Relaxed structures from a DFT study of thiophene adsorbed on amorphous SiO2 with 2.1 OSiMe3 and 2.1 OH per nm²

They can include metastable forms and reference structures, such as a clean host or a free molecule. Learned potentials proposed many of the starting structures, and made any amorphous part.

A slab (C13H40O60SSi32), relaxed in r2SCAN+rVV10 with the first 34 atoms held:
146
Lattice="12.0481 0 0 -0.1842 12.0409 0 0 0 35" pbc="T T F"
H 6.495 8.504 5
H 1.397 2.37 5.221
H 5.891 4.253 5.189
H 11.44 11.547 5.236
O 0.269 11.591 5.618
O 0.771 2.226 5.933
O 8.161 3.645 6.092
H 10.633 4.226 6.212
Si 6.606 3.958 6.436
Si 6.571 8.685 6.449
Si 0.771 0.764 6.654
O 7.192 10.182 6.744
H 2.94 4.14 6.884
Si 9.444 3.98 7.027
O 5.941 2.668 7.147
O 7.549 7.546 7.092
O 5.076 8.57 7.086
O 2.237 0.405 7.21
O 6.488 5.182 7.481
O 9.145 0.083 7.704
O 11.695 0.874 7.784
O 9.067 5.368 7.81
O 3.884 10.753 7.875
O 9.703 2.679 7.951
Si 7.654 6.183 7.968
Si 7.948 10.878 8
Si 3.326 0.06 8.346
Si 10.2 1.178 8.301
Si 4.285 9.267 8.312
O 8.806 9.659 8.647
O 2.967 8.441 8.835
O 6.863 11.426 9.101
O 5.329 9.28 9.562
O 2.308 11.819 9.685
Si 3.013 4.295 8.332
O 3.021 5.892 8.454
O 4.474 1.161 8.66
Si 5.365 2.513 8.666
O 4.382 3.742 8.991
O 1.802 3.605 9.165
O 7.315 6.446 9.525
Si 2.858 7.018 9.57
O 6.539 2.613 9.797
O 10.338 1.094 9.907
Si 9.202 9.473 10.209
O 1.418 6.785 10.277
O 10.682 10.023 10.459
O 11.738 3.252 10.577
O 4.147 7.022 10.57
Si 1.305 3.317 10.684
O 9.01 7.966 10.725
Si 7.097 11.479 10.701
O 9.043 3.161 10.803
Si 10.457 2.345 10.945
Si 4.968 8.394 10.911
Si 7.603 2.429 11.008
Si 7.669 7.077 10.963
Si 2.012 0.295 11.138
O 7.94 0.849 11.075
O 8.172 10.351 11.102
O 1.985 1.929 11.222
O 0.318 11.839 11.36
O 6.411 7.978 11.513
O 1.695 4.581 11.656
Si 1.168 6.128 11.746
O 5.841 11.276 11.696
O 3.959 9.24 11.846
Si 11.411 10.618 11.772
O 7.978 5.987 12.098
O 11.697 6.172 12.315
O 0.25 9.375 12.299
O 2.758 11.619 12.262
O 10.722 1.812 12.441
O 7.079 2.766 12.507
O 1.939 7.191 12.723
O 10.305 11.235 12.812
Si 3.359 10.268 12.947
H 7.929 10.214 13.218
Si 1.139 8.492 13.331
Si 5.946 11.225 13.347
Si 10.27 0.68 13.498
Si 8.334 6.162 13.687
Si 7.32 1.84 13.84
O 9.711 7.023 13.805
O 7.161 10.254 13.804
O 6.193 0.694 13.889
O 8.732 1.045 13.879
H 4.263 3.457 13.856
Si 11.253 6.565 13.855
O 2.261 9.513 13.875
O 4.565 10.654 13.929
H 5.231 4.933 13.988
H 6.864 7.809 14.196
O 8.671 4.76 14.373
O 0.078 7.864 14.374
O 7.129 6.921 14.463
C 4.662 4.194 14.558
H 8.015 4.13 14.715
O 11.152 0.712 14.833
O 11.583 5.336 14.814
H 3.811 4.717 15.005
O 7.094 2.781 15.133
H 10.397 9.653 15.264
H 0.352 2.587 15.727
H 1.842 3.527 15.746
H 8.927 10.539 15.694
Si 5.707 3.403 15.879
H 1.135 10.888 15.916
H 4.518 1.239 15.986
C 9.952 10.319 16.007
H 4.802 7.296 16.199
C 0.9 3.357 16.273
Si 10.94 11.879 16.258
Si 11.956 4.924 16.374
H 1.839 6.46 16.539
C 4.895 8.317 16.544
H 7.087 8.557 16.475
H 6.818 5.489 16.606
C 4.811 2.004 16.709
C 6.103 8.949 16.674
C 0.661 11.502 16.686
H 1.428 0.381 16.781
H 9.752 3.919 16.834
H 2.766 8.848 16.848
C 3.803 9.153 16.892
H 9.894 9.766 16.95
C 6.336 4.645 17.105
C 0.933 6.288 17.127
H 9.296 1.181 17.223
H 3.906 2.374 17.199
H 0.384 7.232 17.168
S 5.903 10.562 17.206
H 1.138 2.97 17.268
C 10.361 4.695 17.303
H 9.775 5.618 17.294
C 4.2 10.404 17.273
H 5.437 1.532 17.469
C 10.299 0.891 17.55
H 0.729 10.96 17.633
H 3.586 11.24 17.569
H 5.515 5.044 17.707
H 10.862 1.804 17.753
H 7.059 4.192 17.787
H 1.24 6.032 18.145
H 10.533 4.416 18.345
H 10.195 0.343 18.49

A slab (C13H40O60SSi32), relaxed in r2SCAN+rVV10 with the first 34 atoms held:
146
Lattice="12.0481 0 0 -0.1842 12.0409 0 0 0 35" pbc="T T F"
H 6.495 8.504 5
H 1.397 2.37 5.221
H 5.891 4.253 5.189
H 11.44 11.547 5.236
O 0.269 11.591 5.618
O 0.771 2.226 5.933
O 8.161 3.645 6.092
H 10.633 4.226 6.212
Si 6.606 3.958 6.436
Si 6.571 8.685 6.449
Si 0.771 0.764 6.654
O 7.192 10.182 6.744
H 2.94 4.14 6.884
Si 9.444 3.98 7.027
O 5.941 2.668 7.147
O 7.549 7.546 7.092
O 5.076 8.57 7.086
O 2.237 0.405 7.21
O 6.488 5.182 7.481
O 9.145 0.083 7.704
O 11.695 0.874 7.784
O 9.067 5.368 7.81
O 3.884 10.753 7.875
O 9.703 2.679 7.951
Si 7.654 6.183 7.968
Si 7.948 10.878 8
Si 3.326 0.06 8.346
Si 10.2 1.178 8.301
Si 4.285 9.267 8.312
O 8.806 9.659 8.647
O 2.967 8.441 8.835
O 6.863 11.426 9.101
O 5.329 9.28 9.562
O 2.308 11.819 9.685
Si 3.015 4.297 8.332
O 3.025 5.894 8.455
O 4.474 1.161 8.66
Si 5.366 2.513 8.667
O 4.383 3.742 8.991
O 1.803 3.61 9.164
O 7.318 6.443 9.527
Si 2.859 7.018 9.571
O 6.537 2.612 9.801
O 10.339 1.096 9.906
Si 9.202 9.474 10.209
O 1.419 6.785 10.278
O 10.681 10.029 10.455
O 11.737 3.258 10.572
O 4.146 7.024 10.573
Si 1.305 3.321 10.683
O 9.012 7.966 10.725
Si 7.098 11.48 10.702
O 9.043 3.163 10.801
Si 10.458 2.349 10.941
Si 4.969 8.396 10.913
Si 7.605 2.428 11.009
Si 7.671 7.077 10.965
Si 2.014 0.299 11.137
O 7.944 0.849 11.074
O 8.171 10.349 11.102
O 1.983 1.932 11.219
O 0.323 11.839 11.362
O 6.413 7.98 11.512
O 1.693 4.583 11.657
Si 1.17 6.132 11.748
O 5.845 11.281 11.701
O 3.963 9.245 11.85
Si 11.414 10.618 11.769
O 7.977 5.994 12.107
O 11.7 6.176 12.318
O 0.25 9.37 12.289
O 2.766 11.628 12.26
O 10.726 1.817 12.435
O 7.088 2.762 12.512
O 1.942 7.197 12.723
O 10.312 11.236 12.811
Si 3.36 10.276 12.946
H 7.928 10.21 13.225
Si 1.141 8.498 13.327
Si 5.949 11.223 13.351
Si 10.283 0.683 13.493
Si 8.329 6.192 13.696
Si 7.335 1.837 13.844
O 9.716 7.04 13.803
O 7.158 10.242 13.807
O 6.21 0.688 13.902
O 8.746 1.042 13.882
H 4.271 3.464 13.907
Si 11.254 6.576 13.856
O 2.255 9.528 13.87
O 4.564 10.66 13.933
H 5.245 4.936 14.051
H 6.871 7.86 14.133
O 8.654 4.804 14.414
O 0.08 7.876 14.373
O 7.134 6.988 14.451
C 4.679 4.191 14.615
H 8.003 4.151 14.72
O 11.178 0.722 14.82
O 11.582 5.351 14.821
O 7.118 2.778 15.139
H 3.838 4.715 15.079
H 10.438 9.681 15.32
H 0.353 2.625 15.745
H 8.951 10.556 15.708
H 1.856 3.543 15.75
Si 5.737 3.382 15.913
H 4.563 1.204 16.011
C 9.974 10.357 16.042
H 1.147 10.953 15.986
C 0.915 3.389 16.285
Si 10.944 11.932 16.268
Si -0.049 4.974 16.378
H 1.906 6.484 16.44
S 4.658 8.034 16.391
H 7.011 8.665 16.434
C 4.864 1.964 16.735
H 6.871 5.45 16.652
C 6.024 9.026 16.676
C 0.659 11.579 16.737
H 1.422 0.461 16.822
H 9.779 4.044 16.918
H 2.521 9.041 16.985
C 3.583 9.228 16.977
H 9.907 9.823 16.995
H 9.286 1.279 17.136
C 6.381 4.609 17.147
C 1.022 6.337 17.067
H 0.485 7.287 17.111
H 3.966 2.32 17.246
C 5.655 10.236 17.196
H 1.154 3.005 17.28
C 10.428 4.802 17.36
H 9.873 5.744 17.362
C 4.253 10.354 17.369
H 6.367 11.014 17.442
C 10.27 0.98 17.509
H 5.504 1.485 17.481
H 10.837 1.889 17.715
H 5.562 5.015 17.746
H 0.715 11.057 17.696
H 7.1 4.145 17.827
H 3.758 11.233 17.757
H 1.366 6.095 18.076
H 10.624 4.526 18.399
H 10.122 0.454 18.456

A slab (C13H40O60SSi32), relaxed in r2SCAN+rVV10 with the first 34 atoms held:
146
Lattice="12.0481 0 0 -0.1842 12.0409 0 0 0 35" pbc="T T F"
H 6.495 8.504 5
H 1.397 2.37 5.221
H 5.891 4.253 5.189
H 11.44 11.547 5.236
O 0.269 11.591 5.618
O 0.771 2.226 5.933
O 8.161 3.645 6.092
H 10.633 4.226 6.212
Si 6.606 3.958 6.436
Si 6.571 8.685 6.449
Si 0.771 0.764 6.654
O 7.192 10.182 6.744
H 2.94 4.14 6.884
Si 9.444 3.98 7.027
O 5.941 2.668 7.147
O 7.549 7.546 7.092
O 5.076 8.57 7.086
O 2.237 0.405 7.21
O 6.488 5.182 7.481
O 9.145 0.083 7.704
O 11.695 0.874 7.784
O 9.067 5.368 7.81
O 3.884 10.753 7.875
O 9.703 2.679 7.951
Si 7.654 6.183 7.968
Si 7.948 10.878 8
Si 3.326 0.06 8.346
Si 10.2 1.178 8.301
Si 4.285 9.267 8.312
O 8.806 9.659 8.647
O 2.967 8.441 8.835
O 6.863 11.426 9.101
O 5.329 9.28 9.562
O 2.308 11.819 9.685
Si 3.015 4.295 8.332
O 3.024 5.892 8.454
O 4.474 1.161 8.66
Si 5.366 2.512 8.667
O 4.384 3.742 8.991
O 1.804 3.605 9.164
O 7.318 6.443 9.527
Si 2.859 7.017 9.57
O 6.537 2.61 9.802
O 10.339 1.094 9.907
Si 9.204 9.473 10.208
O 1.419 6.784 10.276
O 10.684 10.024 10.456
O 11.738 3.254 10.574
O 4.148 7.022 10.57
Si 1.306 3.318 10.683
O 9.013 7.965 10.723
Si 7.099 11.478 10.701
O 9.043 3.161 10.801
Si 10.458 2.346 10.943
Si 4.971 8.394 10.912
Si 7.605 2.427 11.011
Si 7.673 7.076 10.964
Si 2.015 0.295 11.139
O 7.942 0.847 11.079
O 8.174 10.349 11.101
O 1.984 1.929 11.222
O 0.323 11.835 11.365
O 6.414 7.976 11.512
O 1.695 4.581 11.655
Si 1.17 6.129 11.746
O 5.844 11.274 11.698
O 3.964 9.239 11.849
Si 11.411 10.616 11.772
O 7.984 5.987 12.101
O 11.7 6.172 12.316
O 0.243 9.369 12.303
O 2.766 11.622 12.261
O 10.723 1.815 12.438
O 7.09 2.763 12.514
O 1.942 7.194 12.72
O 10.304 11.235 12.808
Si 3.363 10.27 12.947
H 7.933 10.211 13.22
Si 1.141 8.492 13.332
Si 5.952 11.221 13.348
Si 10.281 0.681 13.496
Si 8.336 6.17 13.691
Si 7.333 1.836 13.846
O 9.718 7.026 13.809
O 7.164 10.244 13.804
O 6.208 0.688 13.892
O 8.747 1.046 13.892
H 4.271 3.464 13.893
Si 11.258 6.564 13.857
O 2.261 9.517 13.873
O 4.569 10.655 13.931
H 5.244 4.936 14.032
H 6.884 7.834 14.199
O 8.668 4.774 14.389
O 0.086 7.86 14.379
O 7.133 6.939 14.459
C 4.676 4.194 14.599
H 8.016 4.133 14.716
O 11.182 0.709 14.82
O 11.589 5.33 14.811
O 7.109 2.776 15.14
H 3.829 4.716 15.055
H 10.426 9.655 15.277
H 0.375 2.592 15.712
H 1.864 3.533 15.731
H 8.957 10.545 15.697
Si 5.729 3.389 15.905
H 1.161 10.887 15.928
H 4.546 1.22 16.009
C 9.981 10.326 16.014
H 4.882 7.275 16.208
C 0.924 3.36 16.261
Si 10.968 11.889 16.252
Si -0.066 4.928 16.369
H 1.874 6.455 16.5
H 7.147 8.571 16.486
H 6.866 5.459 16.643
C 4.959 8.298 16.552
C 4.842 1.983 16.732
C 6.157 8.947 16.684
C 0.689 11.517 16.687
H 1.458 0.396 16.764
H 9.775 3.943 16.857
H 2.823 8.799 16.852
C 3.855 9.119 16.897
H 9.921 9.782 16.961
C 6.369 4.62 17.137
C 0.975 6.293 17.1
H 0.432 7.24 17.143
H 9.326 1.208 17.196
H 3.939 2.348 17.23
S 5.934 10.557 17.215
H 1.166 2.968 17.253
C 10.399 4.711 17.319
H 9.823 5.64 17.323
C 4.233 10.376 17.278
C 10.324 0.913 17.534
H 5.475 1.509 17.487
H 0.756 10.991 17.643
H 3.607 11.204 17.572
H 10.891 1.823 17.737
H 5.551 5.028 17.735
H 7.083 4.155 17.821
H 1.294 6.041 18.115
H 10.584 4.426 18.358
H 10.209 0.37 18.475

A slab (C13H40O60SSi32), relaxed in r2SCAN+rVV10 with the first 34 atoms held:
146
Lattice="12.0481 0 0 -0.1842 12.0409 0 0 0 35" pbc="T T F"
H 6.495 8.504 5
H 1.397 2.37 5.221
H 5.891 4.253 5.189
H 11.44 11.547 5.236
O 0.269 11.591 5.618
O 0.771 2.226 5.933
O 8.161 3.645 6.092
H 10.633 4.226 6.212
Si 6.606 3.958 6.436
Si 6.571 8.685 6.449
Si 0.771 0.764 6.654
O 7.192 10.182 6.744
H 2.94 4.14 6.884
Si 9.444 3.98 7.027
O 5.941 2.668 7.147
O 7.549 7.546 7.092
O 5.076 8.57 7.086
O 2.237 0.405 7.21
O 6.488 5.182 7.481
O 9.145 0.083 7.704
O 11.695 0.874 7.784
O 9.067 5.368 7.81
O 3.884 10.753 7.875
O 9.703 2.679 7.951
Si 7.654 6.183 7.968
Si 7.948 10.878 8
Si 3.326 0.06 8.346
Si 10.2 1.178 8.301
Si 4.285 9.267 8.312
O 8.806 9.659 8.647
O 2.967 8.441 8.835
O 6.863 11.426 9.101
O 5.329 9.28 9.562
O 2.308 11.819 9.685
Si 3.014 4.296 8.332
O 3.024 5.893 8.453
O 4.474 1.161 8.66
Si 5.365 2.513 8.667
O 4.383 3.742 8.991
O 1.803 3.607 9.164
O 7.318 6.442 9.528
Si 2.858 7.017 9.57
O 6.538 2.612 9.8
O 10.339 1.095 9.907
Si 9.202 9.473 10.209
O 1.418 6.782 10.275
O 10.681 10.026 10.457
O 11.737 3.257 10.573
O 4.147 7.022 10.57
Si 1.305 3.319 10.683
O 9.011 7.965 10.724
Si 7.098 11.478 10.702
O 9.042 3.161 10.802
Si 10.457 2.348 10.942
Si 4.968 8.395 10.912
Si 7.604 2.427 11.009
Si 7.67 7.077 10.965
Si 2.014 0.295 11.139
O 7.941 0.848 11.076
O 8.172 10.349 11.102
O 1.98 1.929 11.22
O 0.324 11.832 11.366
O 6.412 7.98 11.511
O 1.696 4.58 11.656
Si 1.171 6.128 11.746
O 5.844 11.276 11.7
O 3.961 9.242 11.848
Si 11.41 10.614 11.774
O 7.976 5.995 12.11
O 11.702 6.17 12.319
O 0.236 9.364 12.302
O 2.767 11.626 12.26
O 10.725 1.815 12.437
O 7.085 2.763 12.511
O 1.943 7.195 12.718
O 10.307 11.236 12.813
Si 3.36 10.272 12.945
H 7.935 10.219 13.242
Si 1.14 8.49 13.33
Si 5.947 11.22 13.35
Si 10.278 0.683 13.495
Si 8.326 6.201 13.699
Si 7.329 1.837 13.843
O 9.719 7.038 13.803
O 7.155 10.24 13.811
O 6.206 0.687 13.897
O 8.741 1.042 13.881
H 4.266 3.45 13.883
Si 11.255 6.565 13.858
O 2.253 9.523 13.868
O 4.564 10.655 13.932
H 5.237 4.923 14.033
H 6.887 7.888 14.132
O 8.636 4.814 14.426
O 7.138 7.011 14.448
O 0.09 7.857 14.381
C 4.667 4.178 14.594
H 7.984 4.159 14.721
O 11.167 0.722 14.826
O 11.569 5.332 14.818
H 3.822 4.701 15.049
O 7.106 2.776 15.137
H 10.447 9.663 15.274
H 0.38 2.595 15.712
H 1.863 3.546 15.725
H 8.968 10.53 15.708
Si 5.717 3.373 15.902
H 1.174 10.935 15.906
H 4.549 1.188 15.99
C 9.998 10.325 16.017
C 0.926 3.366 16.258
Si 10.97 11.897 16.255
Si -0.074 4.928 16.372
S 4.628 8.01 16.362
H 6.975 8.658 16.448
H 1.843 6.481 16.477
H 6.835 5.444 16.65
C 4.842 1.95 16.716
C 5.982 9.008 16.678
C 0.696 11.544 16.678
H 1.455 0.427 16.77
H 9.773 3.93 16.861
H 2.475 8.995 16.934
C 3.535 9.189 16.945
H 9.95 9.774 16.961
C 6.344 4.601 17.141
C 0.961 6.299 17.098
H 9.326 1.204 17.218
H 3.937 2.303 17.219
H 1.175 2.977 17.249
H 0.402 7.235 17.163
C 5.597 10.21 17.205
C 10.395 4.696 17.327
H 9.816 5.623 17.34
C 4.191 10.316 17.359
C 10.327 0.91 17.546
H 5.476 1.474 17.468
H 6.299 10.99 17.47
H 0.774 11.004 17.625
H 10.89 1.823 17.748
H 5.519 5.005 17.733
H 3.683 11.188 17.747
H 7.06 4.141 17.827
H 1.311 6.042 18.101
H 10.584 4.404 18.363
H 10.223 0.363 18.486

A slab (C13H40O60SSi32), relaxed in r2SCAN+rVV10 with the first 34 atoms held:
146
Lattice="12.0481 0 0 -0.1842 12.0409 0 0 0 35" pbc="T T F"
H 6.495 8.504 5
H 1.397 2.37 5.221
H 5.891 4.253 5.189
H 11.44 11.547 5.236
O 0.269 11.591 5.618
O 0.771 2.226 5.933
O 8.161 3.645 6.092
H 10.633 4.226 6.212
Si 6.606 3.958 6.436
Si 6.571 8.685 6.449
Si 0.771 0.764 6.654
O 7.192 10.182 6.744
H 2.94 4.14 6.884
Si 9.444 3.98 7.027
O 5.941 2.668 7.147
O 7.549 7.546 7.092
O 5.076 8.57 7.086
O 2.237 0.405 7.21
O 6.488 5.182 7.481
O 9.145 0.083 7.704
O 11.695 0.874 7.784
O 9.067 5.368 7.81
O 3.884 10.753 7.875
O 9.703 2.679 7.951
Si 7.654 6.183 7.968
Si 7.948 10.878 8
Si 3.326 0.06 8.346
Si 10.2 1.178 8.301
Si 4.285 9.267 8.312
O 8.806 9.659 8.647
O 2.967 8.441 8.835
O 6.863 11.426 9.101
O 5.329 9.28 9.562
O 2.308 11.819 9.685
Si 3.015 4.297 8.331
O 3.027 5.894 8.452
O 4.474 1.161 8.661
Si 5.366 2.513 8.667
O 4.382 3.741 8.991
O 1.802 3.61 9.164
O 7.319 6.439 9.529
Si 2.859 7.017 9.569
O 6.536 2.615 9.803
O 10.334 1.091 9.907
Si 9.201 9.47 10.209
O 1.417 6.781 10.271
O 10.684 10.018 10.455
O 11.736 3.248 10.57
O 4.144 7.023 10.572
Si 1.303 3.317 10.681
O 9.009 7.963 10.724
Si 7.101 11.476 10.701
O 9.043 3.16 10.802
Si 10.456 2.342 10.943
Si 4.968 8.395 10.911
Si 7.604 2.429 11.012
Si 7.666 7.076 10.968
Si 2.011 0.298 11.136
O 7.936 0.849 11.076
O 8.178 10.352 11.103
O 1.986 1.932 11.22
O 0.315 11.847 11.35
O 6.412 7.986 11.506
O 1.683 4.58 11.658
Si 1.16 6.128 11.739
O 5.848 11.269 11.702
O 3.961 9.246 11.844
Si 11.42 10.616 11.762
O 7.96 6 12.121
O 11.686 6.183 12.299
O 0.278 9.381 12.274
O 2.753 11.621 12.264
O 10.724 1.81 12.438
O 7.095 2.762 12.518
O 1.938 7.184 12.719
O 10.323 11.225 12.814
Si 3.357 10.27 12.943
Si 1.145 8.491 13.318
H 7.953 10.238 13.331
Si 5.944 11.22 13.348
Si 10.288 0.672 13.496
Si 8.303 6.232 13.71
Si 7.341 1.827 13.843
Si 11.236 6.581 13.837
O 9.704 7.06 13.792
O 7.131 10.227 13.838
O 6.207 0.686 13.893
O 8.743 1.013 13.87
O 2.269 9.504 13.874
O 4.56 10.657 13.934
H 4.312 3.616 14.04
H 6.976 7.987 14.228
H 5.292 5.066 14.32
O 8.613 4.851 14.447
O 7.123 7.059 14.449
O 0.068 7.878 14.35
H 7.974 4.172 14.715
O 11.176 0.721 14.825
C 4.732 4.267 14.812
O 11.559 5.354 14.798
O 7.141 2.759 15.143
H 3.897 4.74 15.338
H 10.385 9.671 15.258
H 0.445 2.604 15.495
H 1.932 3.552 15.514
H 8.966 10.595 15.768
H 1.192 10.831 15.752
H 4.499 1.225 15.974
Si 5.804 3.33 16.009
C 9.998 10.343 16.028
C 1.014 3.34 16.067
H 1.71 6.607 16.137
Si 11.045 11.87 16.24
Si -0.002 4.879 16.307
H 1.573 0.302 16.641
C 0.775 11.442 16.556
C 4.91 1.879 16.747
H 9.9 3.83 16.841
H 6.986 5.326 16.849
H 11.781 8.088 16.857
H 1.292 2.882 17.02
C 1.095 6.28 16.988
H 9.962 9.781 16.966
C 6.52 4.448 17.303
C 10.521 4.589 17.32
H 3.892 6.516 17.251
H 9.514 1.216 17.352
H 5.57 1.281 17.379
H 4.081 2.227 17.369
H 9.932 5.506 17.388
C 0.247 7.4 17.515
H 0.879 10.875 17.485
C 10.527 0.885 17.599
H 11.133 1.775 17.777
H 7.277 3.933 17.899
H 5.741 4.8 17.982
H 2.273 4.809 18.134
C 2.034 5.875 18.144
C 3.312 6.701 18.161
H 3.071 7.764 18.201
H 10.758 4.267 18.336
H 10.475 0.324 18.535
C 0.117 7.414 18.844
H 3.933 6.455 19.023
H 11.543 8.082 19.424
S 1.051 6.188 19.677

A slab (C9H36O60Si32), relaxed in r2SCAN+rVV10 with the first 34 atoms held:
137
Lattice="12.0481 0 0 -0.1842 12.0409 0 0 0 31" pbc="T T F"
H 6.495 8.504 5
H 1.397 2.37 5.221
H 5.891 4.253 5.189
H 11.44 11.547 5.236
O 0.269 11.591 5.618
O 0.771 2.226 5.933
O 8.161 3.645 6.092
H 10.633 4.226 6.212
Si 6.606 3.958 6.436
Si 6.571 8.685 6.449
Si 0.771 0.764 6.654
O 7.192 10.182 6.744
H 2.94 4.14 6.884
Si 9.444 3.98 7.027
O 5.941 2.668 7.147
O 7.549 7.546 7.092
O 5.076 8.57 7.086
O 2.237 0.405 7.21
O 6.488 5.182 7.481
O 9.145 0.083 7.704
O 11.695 0.874 7.784
O 9.067 5.368 7.81
O 3.884 10.753 7.875
O 9.703 2.679 7.951
Si 7.654 6.183 7.968
Si 7.948 10.878 8
Si 3.326 0.06 8.346
Si 10.2 1.178 8.301
Si 4.285 9.267 8.312
O 8.806 9.659 8.647
O 2.967 8.441 8.835
O 6.863 11.426 9.101
O 5.329 9.28 9.562
O 2.308 11.819 9.685
Si 3.016 4.297 8.331
O 3.023 5.894 8.454
O 4.473 1.162 8.66
Si 5.365 2.513 8.666
O 4.384 3.743 8.991
O 1.806 3.605 9.162
O 7.319 6.439 9.529
Si 2.855 7.018 9.571
O 6.537 2.612 9.798
O 10.338 1.094 9.907
Si 9.203 9.473 10.21
O 1.414 6.781 10.275
O 10.683 10.023 10.469
O 11.739 3.256 10.565
O 4.143 7.024 10.573
Si 1.306 3.319 10.681
O 9.011 7.964 10.721
Si 7.103 11.477 10.701
O 9.043 3.164 10.789
Si 10.458 2.352 10.936
Si 4.968 8.395 10.911
Si 7.607 2.43 11.004
Si 7.668 7.079 10.966
Si 2.012 0.296 11.138
O 7.938 0.85 11.078
O 8.178 10.353 11.103
O 1.983 1.93 11.22
O 0.32 11.838 11.364
O 6.413 7.986 11.505
O 1.695 4.581 11.654
Si 1.167 6.128 11.747
O 5.848 11.267 11.698
O 3.964 9.245 11.847
Si 11.409 10.621 11.783
O 7.967 6.005 12.118
O 11.701 6.164 12.327
O 0.244 9.38 12.32
O 2.761 11.623 12.263
O 10.721 1.828 12.434
O 7.097 2.772 12.506
O 1.942 7.197 12.714
O 10.31 11.25 12.823
Si 3.36 10.27 12.945
Si 1.143 8.489 13.337
H 7.963 10.251 13.329
Si 5.949 11.224 13.344
Si 10.287 0.701 13.502
H 4.282 3.388 13.743
Si 8.309 6.238 13.707
Si 7.335 1.847 13.839
O 9.714 7.058 13.797
O 7.142 10.238 13.838
O 6.214 0.692 13.88
O 8.749 1.055 13.894
H 5.238 4.869 13.895
Si 11.245 6.568 13.861
O 2.269 9.51 13.877
O 4.566 10.659 13.934
H 6.984 7.998 14.218
O 8.599 4.851 14.441
O 7.131 7.072 14.443
O 0.093 7.85 14.383
C 4.649 4.136 14.451
H 7.946 4.193 14.728
O 11.19 0.757 14.822
O 11.534 5.336 14.831
H 3.78 4.664 14.855
O 7.083 2.786 15.128
H 10.549 9.682 15.231
H 0.478 2.66 15.743
Si 5.65 3.37 15.82
H 9.084 10.516 15.765
H 1.288 10.975 15.77
H 4.449 1.207 15.883
H 1.879 3.724 15.859
C 10.132 10.322 16.01
Si 11.089 11.904 16.232
C 0.931 3.459 16.334
Si 11.852 4.937 16.406
H 1.587 0.474 16.626
C 4.763 1.948 16.621
H 6.671 5.492 16.571
C 0.84 11.581 16.561
H 9.71 3.752 16.75
H 1.591 6.628 16.735
H 10.143 9.748 16.942
H 3.869 2.306 17.138
C 6.197 4.637 17.059
H 9.587 5.44 17.23
C 0.656 6.37 17.24
H 0.028 7.264 17.241
H 9.467 1.134 17.337
H 1.154 3.068 17.33
C 10.239 4.563 17.252
H 5.396 1.447 17.356
H 0.974 11.042 17.503
C 10.497 0.87 17.59
H 5.338 5.013 17.621
H 11.042 1.796 17.774
H 6.905 4.213 17.774
H 10.391 4.281 18.297
H 0.893 6.125 18.279
H 10.474 0.301 18.523
